Relaxed structures: Fd-3m TiW(100) [bcc (100)] on P63mc AlN(10-10)

3 cells of TiW(100) on 4 of AlN(10-10), with [001] along [1-210]; the film is strained by +4.5% and −2.2% in the plane and −1.2% along its normal. The learned potential PET-MAD placed the film on the substrate, for up to three pairs of terminations. DFT then relaxed up to 6 Å on each side of the interface, with the rest of the substrate held and the rest of the film rigid, and the same atoms of each slab alone.

The strained slab of Fd-3m TiW(100) [bcc (100)] alone (24 Ti and 24 W atoms), relaxed in r2SCAN+rVV10:
48
Lattice="-6.2031 0 0 -3.1016 -9.9436 0 0 0 24" pbc="T T F"
Ti -3.085 -6.824 6.552
Ti -6.187 -3.51 6.552
Ti -3.085 -0.195 6.552
W -6.186 -6.823 6.797
W -3.084 -3.509 6.797
W -6.186 -0.194 6.797
Ti -7.737 -8.481 8.034
Ti -4.635 -5.166 8.034
Ti -1.534 -1.851 8.034
W -4.635 -8.48 8.082
W -7.737 -5.166 8.082
W -4.635 -1.851 8.082
Ti -6.186 -6.823 9.609
W -3.084 -6.823 9.641
W -6.186 -3.508 9.641
Ti -3.084 -3.509 9.609
Ti -6.186 -0.194 9.609
W -3.084 -0.194 9.64
W -7.736 -8.48 11.22
Ti -4.635 -8.481 11.227
Ti -7.736 -5.166 11.227
W -4.635 -5.166 11.22
Ti -4.635 -1.852 11.227
W -1.533 -1.851 11.22
W -6.186 -6.824 12.779
Ti -3.085 -6.823 12.779
Ti -6.187 -3.509 12.779
W -3.084 -3.509 12.779
W -6.186 -0.194 12.779
Ti -3.085 -0.194 12.779
W -4.637 -8.481 14.33
W -7.738 -5.166 14.33
W -4.637 -1.852 14.33
Ti -7.741 -8.482 14.366
Ti -4.639 -5.167 14.366
Ti -1.538 -1.853 14.366
Ti -6.19 -6.824 15.95
W -3.084 -6.824 15.934
W -6.186 -3.509 15.934
Ti -3.088 -3.51 15.95
Ti -6.19 -0.195 15.95
W -3.084 -0.195 15.934
W -7.737 -8.487 17.262
W -4.635 -5.173 17.262
W -1.534 -1.858 17.262
Ti -4.638 -8.47 17.499
Ti -7.739 -5.156 17.499
Ti -4.638 -1.841 17.499
